Relaxed point defects in ZnCdO2 (P41212)

Each is one defect in a periodic cell, named by the atoms that it adds and removes. Nearby atoms may have rearranged, and its site needn't be the most stable one. Unless it was free, the lattice is the bulk crystal's, which may come from another functional.

One O vacancy (Cd16O31Zn16, charge +2), relaxed in r2SCAN:
63
Lattice="5.7557 5.7557 -6.9381 5.7557 -5.7557 -6.9381 -5.7557 5.7557 -6.9381" pbc="T T T"
O 6.657 4.592 -17.453
Zn 4.644 4.648 -17.337
O 4.574 6.655 -17.207
O 4.04 3.744 -15.76
Zn 3.964 1.758 -15.614
Cd 1.796 3.934 -15.616
Cd 7.558 3.865 -15.62
Zn 3.944 7.551 -15.599
O 7.746 1.609 -15.505
O 1.986 1.714 -15.489
O 1.941 7.475 -15.499
O 4.855 1.156 -14.011
Zn 1.098 1.106 -13.906
Zn 6.824 1.09 -13.876
Cd 4.626 4.635 -13.916
Zn 1.115 6.828 -13.871
O 1.179 4.859 -13.761
O 1.785 2.013 -12.312
O 7.409 1.975 -12.266
O 1.653 7.744 -12.261
Cd 4.021 1.847 -12.155
Zn 1.815 4 -12.158
Cd 9.638 1.812 -12.148
Zn 7.533 3.952 -12.135
Cd 3.875 7.565 -12.097
O 3.796 4.078 -12.007
Cd 0.95 0.999 -10.711
O 6.634 -1.195 -10.535
O 0.891 4.536 -10.545
O 6.67 4.594 -10.525
Zn 4.646 -1.111 -10.401
Cd 6.858 1.007 -10.423
Zn -1.115 4.635 -10.407
Zn 4.7 4.697 -10.426
Cd 1.009 6.831 -10.426
O 4.537 0.897 -10.279
O -1.196 6.619 -10.286
O 4.6 6.668 -10.272
O 4.03 -1.973 -8.78
O -1.684 3.764 -8.779
O 4.009 3.778 -8.801
Zn 3.987 -3.955 -8.66
Zn 4.38 1.906 -8.712
Cd -3.91 3.971 -8.667
Cd 1.893 4.306 -8.711
O 4.848 1.176 -7.054
O 4.863 -4.565 -7.038
O -0.951 1.147 -7.04
Cd 4.694 -1.079 -6.926
Cd -1.074 4.679 -6.92
Cd 4.71 4.719 -6.92
O 1.151 -0.929 -6.841
O 1.179 4.837 -6.802
O -4.58 4.875 -6.807
Zn 0.889 0.942 -6.56
O 1.764 1.992 -5.323
Cd 4.006 1.841 -5.177
Zn -3.966 3.966 -5.213
Zn 1.807 3.987 -5.189
O 3.76 -1.714 -5.086
O -1.988 4.043 -5.073
O 3.787 4.067 -5.089
Cd 1.082 1.077 -3.435

One Cd vacancy (Cd15O32Zn16, charge -2), relaxed in r2SCAN:
63
Lattice="5.7557 5.7557 -6.9381 5.7557 -5.7557 -6.9381 -5.7557 5.7557 -6.9381" pbc="T T T"
O 6.663 4.561 -17.506
Zn 4.665 4.636 -17.291
O 4.574 6.638 -17.22
O 4.123 3.706 -15.739
Zn 3.997 1.777 -15.575
Zn 9.677 1.828 -15.609
Cd 7.405 3.941 -15.576
Cd 1.773 9.684 -15.618
O 1.973 1.693 -15.469
O 7.669 1.702 -15.467
Cd 1.979 3.997 -15.493
O 1.978 7.423 -15.482
O 4.806 0.966 -14.002
Zn 6.779 1.037 -13.868
Zn 1.074 1.075 -13.877
Zn 1.033 6.785 -13.898
O 0.959 4.813 -13.762
O 1.687 1.977 -12.285
Cd 3.992 1.971 -12.261
O 7.41 1.982 -12.281
O 1.692 7.675 -12.294
Zn 1.772 4 -12.19
Cd 3.932 7.396 -12.188
Cd 9.676 1.765 -12.149
O 3.704 4.114 -12.025
O 0.909 4.586 -10.519
O 6.643 4.584 -10.546
Zn 4.635 4.666 -10.478
O 6.681 -1.183 -10.443
Zn 4.668 -1.102 -10.409
O 4.566 0.913 -10.373
Cd 1.074 1.049 -10.443
Cd 6.806 1.055 -10.411
Zn -1.077 4.668 -10.408
Cd 1.061 6.818 -10.411
O -1.174 6.654 -10.301
O 4.556 6.658 -10.256
O 3.96 -1.969 -8.835
Zn 3.955 1.79 -8.751
O -1.784 3.809 -8.843
O 4.092 3.784 -8.817
Zn -1.77 1.794 -8.676
Cd 1.844 3.935 -8.687
O 1.975 1.717 -8.6
O 4.822 -4.607 -7.083
O 4.816 1.253 -7.092
O -0.736 1.719 -7.073
Cd 4.402 -0.971 -6.958
Zn 1.077 1.071 -6.94
Cd -0.976 4.424 -6.92
Cd 4.677 4.668 -6.943
O 1.784 -0.73 -6.813
O -4.596 4.824 -6.804
O 1.25 4.819 -6.79
O 1.712 1.978 -5.282
Zn 1.798 -1.769 -5.206
Cd 3.933 1.837 -5.194
Zn -3.921 3.923 -5.214
Zn 1.789 3.956 -5.129
O 3.785 4.084 -5.072
O 3.816 -1.798 -5.028
O -1.959 3.949 -5.048
Cd 1.043 1.085 -3.437

One Zn vacancy (Cd16O32Zn15, charge -2), relaxed in r2SCAN:
63
Lattice="5.7557 5.7557 -6.9381 5.7557 -5.7557 -6.9381 -5.7557 5.7557 -6.9381" pbc="T T T"
O 6.65 4.556 -17.471
Zn 4.644 4.65 -17.354
O 4.558 6.638 -17.181
O 4.086 3.784 -15.724
O 2.055 1.663 -15.602
Zn 3.97 1.766 -15.633
Zn 9.667 1.814 -15.636
Zn 3.944 7.558 -15.597
O 7.654 1.764 -15.494
Cd 1.778 3.79 -15.529
O 1.968 7.476 -15.503
O 4.876 1.183 -14.005
O 10.308 1.191 -14.002
Zn 6.87 1.08 -13.859
Cd 4.69 4.686 -13.875
Zn 1.077 6.874 -13.895
O 1.193 4.883 -13.747
O 7.468 1.978 -12.253
O 1.753 7.661 -12.259
Cd 3.769 1.765 -12.23
O 1.643 2.059 -12.153
Zn 1.767 3.972 -12.12
Zn 1.817 9.671 -12.117
O 3.786 4.072 -12.032
O 6.641 4.571 -10.574
O 6.701 -1.166 -10.483
O 0.933 4.617 -10.473
Zn 4.711 -1.049 -10.41
Cd 1.051 1.048 -10.427
Cd 6.819 1.074 -10.411
Zn 4.649 4.64 -10.405
Zn -1.052 4.699 -10.409
Cd 1.074 6.834 -10.407
O 4.578 0.94 -10.335
O 4.541 6.643 -10.285
O -1.145 6.682 -10.341
O 4.04 -1.937 -8.823
O -1.669 3.788 -8.813
O 4.075 3.79 -8.764
Cd 1.801 -1.774 -8.669
Zn 3.984 1.805 -8.696
Cd -3.925 4.008 -8.719
Cd 1.848 3.933 -8.636
O 1.987 1.684 -8.545
O 4.838 1.137 -7.081
O -0.894 1.18 -7.074
Cd 4.725 -1.114 -6.941
Zn 1.092 1.097 -6.938
Cd -1.108 4.717 -6.94
Cd 4.848 4.835 -6.937
O 1.184 -0.887 -6.806
O -4.545 4.57 -6.817
O 1.143 4.842 -6.795
O 1.671 1.99 -5.327
Cd 4.006 -3.927 -5.162
Zn 1.805 -1.803 -5.218
Cd -1.782 1.796 -5.21
Cd 3.922 1.836 -5.24
Zn 1.809 3.985 -5.18
O 3.794 -1.673 -5.068
O -1.931 4.033 -5.057
O 3.796 4.063 -5.114
Cd 1.035 1.059 -3.441

One interstitial O atom (Cd16O33Zn16, charge -2), relaxed in r2SCAN:
65
Lattice="5.7557 5.7557 -6.9381 5.7557 -5.7557 -6.9381 -5.7557 5.7557 -6.9381" pbc="T T T"
O 6.63 4.461 -17.498
Zn 4.65 4.687 -17.373
O 4.618 6.654 -17.237
O 3.991 3.803 -15.763
Zn 3.974 1.824 -15.561
O 7.79 1.726 -15.516
Cd 1.763 3.855 -15.529
O 2.07 7.459 -15.531
O 1.981 1.618 -15.438
O 5.037 1.415 -13.998
Zn 6.984 1.06 -13.886
Cd 4.698 4.597 -13.893
Zn 1.107 6.967 -13.924
O 0.966 10.326 -13.89
O 1.241 4.985 -13.772
Zn 1.137 0.948 -13.742
O 2.601 0.348 -12.486
O 7.692 1.92 -12.286
O 0.75 2.385 -12.307
O 1.747 7.786 -12.301
Zn 7.576 3.896 -12.167
Cd 3.955 7.443 -12.212
Cd 4.052 1.866 -12.053
Zn 1.692 4.049 -12.108
O 3.693 4.028 -12.028
Cd 1.199 0.974 -10.662
O 6.608 4.524 -10.601
O 6.719 -1.258 -10.493
Cd 7.058 0.95 -10.463
O 0.924 4.758 -10.462
Zn 4.727 -1.08 -10.4
Zn 4.618 4.648 -10.4
Cd 1.053 6.983 -10.434
Zn -1.062 4.739 -10.345
O 4.611 6.62 -10.316
O -1.186 6.729 -10.254
O 4.806 0.905 -10.225
O 3.895 3.738 -8.864
O 4.124 -1.958 -8.75
Cd -3.914 3.918 -8.762
Zn 4.015 -3.972 -8.706
Cd 1.872 -1.795 -8.729
O 1.964 1.588 -8.659
Zn -1.687 1.828 -8.704
Zn 3.969 1.764 -8.706
Cd 1.648 3.836 -8.652
O -1.64 3.853 -8.706
O 4.84 -4.728 -7.165
O -0.869 1.068 -7.117
O 4.855 1.215 -7.065
Zn 1.111 0.997 -7.006
Cd 4.55 4.62 -6.977
Cd 4.772 -1.042 -6.892
O 1.181 -0.989 -6.84
O 1.073 4.829 -6.803
Cd -1.282 4.975 -6.797
O 1.683 1.889 -5.369
Cd 4.251 -3.783 -5.257
Zn -3.814 4.11 -5.282
Cd 3.934 1.803 -5.199
Zn 1.714 3.89 -5.232
O 3.704 4.019 -5.07
O 3.765 -1.53 -5.034
O -1.777 3.824 -5.004
Cd 1.089 1.018 -3.451

One interstitial O atom (Cd16O33Zn16, charge -1, atomic moments summing to 0.9 μB), loosely relaxed in r2SCAN:
65
Lattice="5.7557 5.7557 -6.9381 5.7557 -5.7557 -6.9381 -5.7557 5.7557 -6.9381" pbc="T T T"
O 6.617 4.419 -17.463
Zn 4.646 4.633 -17.349
O 4.574 6.615 -17.233
O 4.004 3.781 -15.719
Cd 1.839 9.66 -15.71
Cd 1.772 3.87 -15.553
O 7.779 1.709 -15.524
Zn 3.971 1.803 -15.55
O 2.046 7.45 -15.526
O 1.975 1.635 -15.387
O 4.998 1.248 -14.004
Zn 6.986 1.052 -13.891
Cd 4.672 4.666 -13.874
Zn 1.103 6.953 -13.912
O 1.024 10.408 -13.898
O 1.245 4.971 -13.773
Zn 1.08 0.962 -13.745
O 2.365 0.465 -12.264
O 7.656 1.933 -12.294
O 0.772 2.354 -12.281
O 1.734 7.846 -12.315
Zn 7.582 3.918 -12.182
Cd 3.943 7.549 -12.179
Cd 4.092 1.799 -12.087
Zn 1.728 4.037 -12.129
O 3.709 3.967 -12.033
O 6.635 4.546 -10.608
O 6.715 -1.259 -10.521
Cd 1.089 0.982 -10.479
Cd 7.042 0.957 -10.467
O 0.939 4.774 -10.513
Cd 1.022 7.021 -10.451
Zn 4.729 -1.069 -10.408
Zn -1.048 4.727 -10.405
Zn 4.648 4.659 -10.439
O 4.609 6.64 -10.339
O -1.203 6.708 -10.252
O 4.795 0.906 -10.232
O 3.978 3.748 -8.878
O 4.117 -1.977 -8.792
O -1.643 3.798 -8.799
Zn 4.004 -3.987 -8.712
Cd 1.866 -1.809 -8.689
Zn -1.723 1.791 -8.695
Zn 3.991 1.774 -8.704
Cd 1.75 3.894 -8.724
O 1.982 1.644 -8.598
O 4.824 -4.719 -7.15
O -0.882 1.136 -7.079
O 4.86 1.205 -7.065
Zn 1.103 1.035 -6.97
Cd 4.582 4.606 -6.972
Cd 4.771 -1.044 -6.945
Cd -1.072 4.786 -6.94
O 1.157 -0.956 -6.837
O 1.197 4.809 -6.829
O 1.681 1.889 -5.326
Zn -3.862 4.144 -5.265
Cd 4.198 -3.819 -5.247
Cd 3.925 1.771 -5.207
Zn 1.77 3.88 -5.226
O 3.79 -1.574 -5.087
O -1.844 3.993 -5.079
O 3.75 3.994 -5.072
Cd 1.099 1.025 -3.41

One interstitial Cd atom (Cd17O32Zn16, charge +2), relaxed in r2SCAN:
65
Lattice="5.7557 5.7557 -6.9381 5.7557 -5.7557 -6.9381 -5.7557 5.7557 -6.9381" pbc="T T T"
O 6.828 4.599 -17.456
Zn 4.887 4.551 -17.402
O 4.541 6.55 -17.126
Cd 2.632 5.219 -15.764
O 4.229 3.769 -15.706
Zn 9.645 1.635 -15.592
Zn 3.905 1.816 -15.587
Cd 1.85 9.657 -15.586
O 1.949 1.502 -15.477
O 7.704 1.705 -15.488
O 2.008 7.351 -15.493
O 4.834 1.204 -13.981
Zn 6.828 1.071 -13.872
O 1.151 4.8 -13.925
Zn 1.127 0.906 -13.781
Cd 4.938 4.547 -13.764
Zn 1.013 6.866 -13.838
O 7.51 1.924 -12.28
O 1.624 1.986 -12.269
O 1.744 7.667 -12.258
Cd 3.849 1.819 -12.159
Zn 1.749 3.998 -12.22
Cd 9.742 1.709 -12.096
Zn 7.617 3.892 -12.117
Cd 3.988 7.481 -12.117
O 3.747 4.059 -12.041
O 0.916 4.592 -10.565
Cd 6.611 1.296 -10.454
O 6.618 4.363 -10.519
Zn 4.644 -1.036 -10.406
Cd 1.061 1.094 -10.379
Zn 4.616 4.626 -10.402
Zn -1.063 4.678 -10.369
Cd 1.022 6.825 -10.403
O 6.724 -1.096 -10.324
O 4.458 0.915 -10.267
O -1.216 6.662 -10.256
O 4.654 6.615 -10.249
O 4.004 3.795 -8.78
O 4.21 -2.037 -8.74
Cd 1.892 -1.831 -8.65
O -1.677 3.806 -8.742
Cd 1.764 3.996 -8.657
Zn 3.884 1.827 -8.643
Zn -1.615 1.884 -8.618
Cd 6.397 -2.555 -8.542
O 1.91 1.755 -8.523
O 4.889 -4.601 -7.062
O -0.884 1.054 -7.042
O 4.807 1.232 -7.035
Zn 1.11 1.128 -6.891
Cd -1.045 4.725 -6.882
Cd 4.657 4.652 -6.924
O 1.395 -0.866 -6.779
Cd 4.518 -0.935 -6.818
O -4.597 4.712 -6.782
O 1.191 4.847 -6.739
O 1.661 2.014 -5.254
Zn -3.878 3.891 -5.192
Cd 3.903 1.859 -5.146
Zn 1.764 4.012 -5.075
O 3.831 -1.801 -4.999
O -1.896 3.974 -5.045
O 3.778 4.084 -5.024
Cd 1.152 0.819 -3.543

One interstitial Zn atom (Cd16O32Zn17, charge +2), relaxed in r2SCAN:
65
Lattice="5.7557 5.7557 -6.9381 5.7557 -5.7557 -6.9381 -5.7557 5.7557 -6.9381" pbc="T T T"
O 6.882 4.6 -17.466
Zn 4.944 4.497 -17.416
O 4.512 6.505 -17.102
Cd 2.718 5.235 -15.806
O 4.295 3.763 -15.708
Zn 9.693 1.616 -15.564
Zn 3.804 1.854 -15.574
O 7.726 1.748 -15.478
O 1.784 1.854 -15.474
O 2.001 7.352 -15.499
O 4.784 1.193 -14.003
O 1.171 4.744 -14.004
Zn 6.795 1.107 -13.885
Zn 0.997 6.819 -13.868
Zn 1.038 1.032 -13.834
Cd 4.988 4.498 -13.755
O 1.598 2.003 -12.261
O 7.425 1.958 -12.258
O 1.674 7.683 -12.286
Zn 1.774 4.004 -12.249
Cd 9.653 1.658 -12.06
Cd 3.813 1.765 -12.15
O 3.772 4.013 -12.051
Cd 3.914 7.427 -12.124
O 0.946 4.647 -10.592
O 6.646 4.465 -10.499
Zn 4.678 -1.104 -10.424
Cd 1.03 1.1 -10.385
Cd 6.575 1.273 -10.427
Zn 4.629 4.581 -10.404
Zn -1.036 4.68 -10.362
Cd 0.981 6.888 -10.38
O 6.762 -1.144 -10.293
O 4.432 0.844 -10.258
O 4.573 6.564 -10.256
O -1.273 6.656 -10.211
O 4.037 3.728 -8.78
O 4.424 -2.123 -8.73
Cd 1.988 -1.803 -8.663
O -1.643 3.789 -8.738
Cd -3.877 3.901 -8.66
Cd 1.8 4.022 -8.675
Zn 6.452 -2.302 -8.595
Zn 3.858 1.766 -8.626
Zn -1.601 1.876 -8.596
O 1.878 1.77 -8.523
O 4.803 -4.687 -6.995
O -0.899 1.012 -7.028
O 4.783 1.146 -7.028
Zn 1.095 1.123 -6.884
Cd 4.712 4.585 -6.923
Cd -1.016 4.713 -6.877
Cd 4.563 -1.034 -6.787
O 1.445 -0.865 -6.794
O -4.532 4.816 -6.823
O 1.221 4.878 -6.739
O 1.643 2.016 -5.255
Zn -3.869 3.916 -5.243
Zn 1.86 -1.825 -5.15
Cd 3.873 1.793 -5.148
O -1.884 3.928 -5.057
Zn 1.798 4.004 -5.087
O 3.833 -1.842 -4.964
O 3.816 4.031 -5.021
Cd 1.055 0.944 -3.477

O in place of one Cd atom (Cd15O33Zn16, charge -2), loosely relaxed in r2SCAN:
64
Lattice="5.7557 5.7557 -6.9381 5.7557 -5.7557 -6.9381 -5.7557 5.7557 -6.9381" pbc="T T T"
O 6.682 4.568 -17.52
Zn 4.687 4.637 -17.317
O 4.571 6.641 -17.228
O 4.189 3.644 -15.798
Zn 4.007 1.725 -15.602
Cd 7.366 3.934 -15.572
Cd 1.763 9.672 -15.603
O 1.992 1.706 -15.453
O 7.671 1.701 -15.451
O 1.997 7.401 -15.463
Cd 2.097 4.039 -15.42
O 4.815 0.92 -14.021
Zn 6.786 1.024 -13.857
Zn 1.064 1.055 -13.896
Zn 1.054 6.744 -13.879
O 0.903 4.77 -13.762
O 3.937 5.089 -12.986
Cd 3.958 1.836 -12.283
O 1.708 1.959 -12.29
O 7.386 1.988 -12.266
Cd 3.909 7.263 -12.296
O 1.651 7.673 -12.284
Cd 9.651 1.753 -12.161
Zn 1.614 3.944 -12.182
O 3.632 4.079 -11.894
O 0.901 4.56 -10.488
O 6.651 4.605 -10.54
Zn 4.704 -1.15 -10.425
O 6.722 -1.21 -10.403
O 4.586 0.894 -10.398
Cd 1.065 1.034 -10.435
Cd 6.832 1.024 -10.394
Zn -1.1 4.677 -10.428
Zn 4.686 4.737 -10.371
Cd 1.085 6.806 -10.397
O -1.151 6.647 -10.334
O 4.573 6.693 -10.248
O -1.82 3.841 -8.871
O 3.925 -1.945 -8.848
Zn 3.971 1.763 -8.771
O 4.065 3.764 -8.828
Zn 3.923 -3.893 -8.676
Zn -1.757 1.823 -8.692
O 2.004 1.679 -8.616
Cd 1.807 3.882 -8.646
O 4.82 -4.605 -7.089
O 4.839 1.255 -7.116
O -0.638 1.931 -7.138
Cd 4.351 -0.948 -6.978
Cd 4.67 4.666 -6.958
Zn 1.073 1.066 -6.94
Cd -0.929 4.333 -6.924
O 1.792 -0.726 -6.815
O -4.603 4.814 -6.788
O 1.291 4.824 -6.769
O 1.755 1.968 -5.292
Zn 1.792 -1.762 -5.204
Cd 3.976 1.853 -5.214
Zn -3.883 3.896 -5.21
Zn 1.806 3.943 -5.111
O 3.797 4.095 -5.086
O 3.815 -1.813 -5.047
O -1.932 3.888 -5.047
Cd 1.049 1.14 -3.435

O in place of one Cd atom (Cd15O33Zn16, charge -1, atomic moments summing to 0.9 μB), loosely relaxed in r2SCAN:
64
Lattice="5.7557 5.7557 -6.9381 5.7557 -5.7557 -6.9381 -5.7557 5.7557 -6.9381" pbc="T T T"
O 6.665 4.541 -17.515
Zn 4.669 4.613 -17.295
O 4.558 6.623 -17.237
O 4.197 3.712 -15.695
Zn 4.033 1.782 -15.6
Zn 9.666 1.836 -15.634
Cd 7.352 3.916 -15.561
Cd 1.78 9.664 -15.595
O 7.671 1.689 -15.467
Cd 2.051 4.029 -15.478
O 1.998 7.402 -15.462
O 2.006 1.716 -15.448
O 4.838 0.933 -14.044
Zn 1.044 1.045 -13.921
Zn 6.811 1.034 -13.856
Zn 1.06 6.764 -13.877
O 0.927 4.786 -13.779
O 4.057 5.03 -12.954
Cd 3.866 1.56 -12.271
O 1.699 1.938 -12.279
O 7.402 1.994 -12.271
O 1.751 7.658 -12.294
Cd 9.666 1.752 -12.173
Zn 1.498 3.886 -12.207
Cd 3.993 7.477 -12.216
O 3.65 4.154 -11.985
O 0.917 4.565 -10.514
O 6.665 4.599 -10.539
O 6.704 -1.193 -10.421
Zn 4.703 -1.124 -10.397
O 4.598 0.918 -10.352
Cd 1.038 1.005 -10.406
Cd 6.85 1.044 -10.4
Zn -1.102 4.693 -10.433
Cd 1.088 6.813 -10.419
Zn 4.734 4.713 -10.321
O -1.145 6.664 -10.322
O 4.566 6.664 -10.287
O 3.921 -1.968 -8.855
O -1.801 3.819 -8.886
O 4.044 3.773 -8.824
Zn -1.765 1.803 -8.7
Zn 3.956 1.776 -8.735
Cd 1.792 3.9 -8.656
O 1.99 1.696 -8.607
O 4.812 -4.625 -7.11
O 4.846 1.266 -7.092
O -0.679 1.872 -7.116
Cd 4.347 -0.94 -6.997
Cd -0.916 4.358 -6.973
Zn 1.071 1.068 -6.938
Cd 4.655 4.648 -6.934
O 1.776 -0.727 -6.815
O -4.618 4.81 -6.796
O 1.291 4.829 -6.777
O 1.715 1.975 -5.285
Zn 1.809 -1.767 -5.206
Cd 3.937 1.832 -5.208
Zn -3.905 3.905 -5.213
O 3.84 -1.809 -5.062
O -1.941 4.03 -5.074
Zn 1.794 3.951 -5.122
O 3.785 4.071 -5.063
Cd 1.075 1.123 -3.417

O in place of one Zn atom (Cd16O33Zn15, charge +2), loosely relaxed in r2SCAN:
64
Lattice="5.7557 5.7557 -6.9381 5.7557 -5.7557 -6.9381 -5.7557 5.7557 -6.9381" pbc="T T T"
O 6.681 4.605 -17.515
Zn 4.695 4.679 -17.391
O 4.659 6.672 -17.233
O 4.041 3.779 -15.766
Cd 1.837 9.631 -15.665
O 7.645 1.748 -15.552
Zn 4.149 1.841 -15.572
Zn 9.651 1.816 -15.636
Cd 1.846 4.085 -15.629
O 2.024 7.374 -15.508
O 1.991 1.803 -15.015
O 4.921 1.142 -13.999
O 10.184 1.156 -13.965
Zn 6.937 1.067 -13.884
Cd 4.709 4.721 -13.897
Zn 1.075 6.875 -13.893
O 1.33 1.342 -13.842
O 1.158 4.876 -13.769
O 1.145 10.276 -13.787
O 1.847 1.975 -12.652
O 7.309 2.03 -12.234
Zn 1.851 4.109 -12.177
O 1.717 7.647 -12.238
Cd 9.586 1.823 -12.064
Cd 4.201 1.894 -12.144
Zn 1.795 9.643 -12.147
O 3.795 4.068 -12.006
O 0.877 4.503 -10.577
O 6.641 -1.222 -10.544
Cd 1.122 1.067 -10.521
O 6.677 4.658 -10.516
Zn 4.64 -1.098 -10.418
Cd 6.796 1.026 -10.39
Zn -1.124 4.641 -10.409
Zn 4.681 4.702 -10.368
Cd 0.988 6.767 -10.416
O 4.541 0.892 -10.288
O -1.289 6.641 -10.259
O 4.628 6.692 -10.255
O 4.036 -1.963 -8.809
O -1.682 3.756 -8.794
O 4.055 3.783 -8.801
Cd 1.807 -1.768 -8.694
Zn -1.738 1.778 -8.675
Zn 3.965 1.806 -8.665
Cd 1.827 3.953 -8.684
O 1.962 1.702 -8.631
O -0.876 1.183 -7.055
O 4.852 1.151 -7.078
Zn 1.118 1.121 -6.969
Cd 4.757 4.783 -6.952
Cd 4.665 -1.087 -6.937
Cd -1.064 4.668 -6.93
O 1.176 -0.872 -6.831
O 1.18 4.846 -6.824
O 1.72 1.966 -5.307
Zn 1.761 -1.74 -5.208
Cd -1.791 1.798 -5.196
Cd 3.974 1.842 -5.229
Zn 1.813 3.966 -5.225
O 3.742 -1.694 -5.078
O -1.979 4.023 -5.082
O 3.785 4.063 -5.092
Cd 1.082 1.108 -3.442

O in place of one Zn atom (Cd16O33Zn15, charge -2), relaxed in r2SCAN:
64
Lattice="5.7557 5.7557 -6.9381 5.7557 -5.7557 -6.9381 -5.7557 5.7557 -6.9381" pbc="T T T"
O 6.609 4.554 -17.486
Zn 4.602 4.742 -17.398
O 4.61 6.699 -17.191
O 3.975 3.877 -15.764
Zn 4.208 1.922 -15.68
Cd 7.522 3.972 -15.613
O 2.24 1.555 -15.525
O 7.695 1.76 -15.46
Cd 1.758 3.904 -15.461
O 2.021 7.407 -15.524
O 4.992 1.485 -13.977
Cd 4.674 4.701 -13.862
Zn 1.033 7.133 -13.855
Zn 6.941 1.097 -13.8
O 1.143 4.965 -13.713
O 0.762 9.356 -13.724
Cd 3.709 1.836 -12.245
O 7.57 1.939 -12.185
O 1.582 2.125 -12.148
Zn 7.543 3.912 -12.114
Zn 1.732 4.052 -12.099
O 1.928 7.521 -12.14
Zn 1.743 9.553 -12.103
O 3.748 4.136 -12.02
O 6.628 4.573 -10.537
O 6.612 -1.265 -10.43
Zn 4.613 -1.016 -10.447
O 4.571 0.977 -10.374
Cd 6.82 1.021 -10.386
Cd 1.092 1.058 -10.415
O 0.865 4.576 -10.43
Zn -1.113 4.724 -10.403
Zn 4.629 4.715 -10.402
O -1.126 6.744 -10.371
Cd 1.137 6.75 -10.351
O 4.659 6.733 -10.278
O 3.999 -1.902 -8.833
O -1.654 3.795 -8.797
O 3.936 3.863 -8.81
Zn 3.942 -3.905 -8.702
Zn 3.978 1.882 -8.741
Zn -1.779 1.825 -8.648
Cd 1.707 3.9 -8.551
Cd -3.938 4 -8.641
O 1.994 1.665 -8.519
O -3.528 6.086 -7.705
O 4.63 -4.557 -7.086
O -0.84 1.172 -7.079
O 4.795 1.172 -7.124
Cd 4.693 -1.029 -6.96
Cd 4.807 4.857 -6.982
Cd -1.339 5.038 -7.026
Zn 1.135 1.054 -6.905
O 1.168 -0.934 -6.782
O 0.972 4.875 -6.751
O 1.71 1.986 -5.301
Cd 3.993 1.966 -5.285
Cd 4.115 -3.855 -5.183
Cd -1.644 1.913 -5.224
Zn 1.708 3.995 -5.182
O 3.773 -1.625 -5.085
O -2.039 4.147 -5.134
O 3.688 4.16 -5.118
Cd 1.128 1.025 -3.448

O in place of one Zn atom (Cd16O33Zn15, charge +1, atomic moments summing to 0.9 μB), loosely relaxed in r2SCAN:
64
Lattice="5.7557 5.7557 -6.9381 5.7557 -5.7557 -6.9381 -5.7557 5.7557 -6.9381" pbc="T T T"
O 6.689 4.621 -17.514
Zn 4.7 4.684 -17.391
O 4.663 6.678 -17.231
O 4.047 3.784 -15.759
Cd 1.842 9.62 -15.677
O 7.627 1.747 -15.563
Zn 4.139 1.844 -15.575
Zn 9.642 1.814 -15.63
Cd 1.854 4.104 -15.627
O 2.027 7.361 -15.515
O 1.976 1.805 -15.039
O 4.916 1.146 -14.004
O 10.173 1.148 -13.957
Zn 6.938 1.071 -13.888
O 1.319 1.336 -13.858
Cd 4.713 4.723 -13.893
Zn 1.078 6.882 -13.891
O 1.16 4.878 -13.766
O 1.151 10.273 -13.794
O 1.853 1.965 -12.665
O 7.301 2.032 -12.235
Zn 1.851 4.102 -12.18
O 1.717 7.648 -12.233
Cd 9.581 1.828 -12.06
Cd 4.202 1.89 -12.146
Zn 1.804 9.65 -12.144
O 3.798 4.063 -12.008
O 0.878 4.486 -10.577
O 6.646 -1.228 -10.543
Cd 1.121 1.075 -10.523
O 6.682 4.666 -10.517
Zn 4.641 -1.105 -10.414
Cd 6.792 1.021 -10.396
Zn -1.125 4.638 -10.407
Zn 4.684 4.705 -10.366
Cd 0.98 6.757 -10.423
O 4.535 0.891 -10.29
O -1.301 6.638 -10.259
O 4.628 6.695 -10.253
O 4.037 -1.962 -8.801
O -1.674 3.756 -8.789
O 4.054 3.783 -8.802
Cd 1.808 -1.769 -8.699
Zn -1.734 1.777 -8.67
Zn 3.962 1.806 -8.665
Cd 1.829 3.956 -8.681
O 1.955 1.704 -8.628
O 4.85 1.154 -7.077
Zn 1.117 1.121 -6.962
O -0.877 1.184 -7.045
Cd 4.67 -1.086 -6.936
Cd -1.059 4.673 -6.93
Cd 4.758 4.782 -6.949
O 1.179 -0.871 -6.837
O 1.186 4.847 -6.824
O 1.715 1.958 -5.295
Zn 1.762 -1.736 -5.211
Cd -1.793 1.802 -5.188
Cd 3.971 1.837 -5.23
Zn 1.816 3.961 -5.227
O 3.745 -1.689 -5.08
O -1.968 4.027 -5.086
O 3.792 4.053 -5.087
Cd 1.08 1.115 -3.418
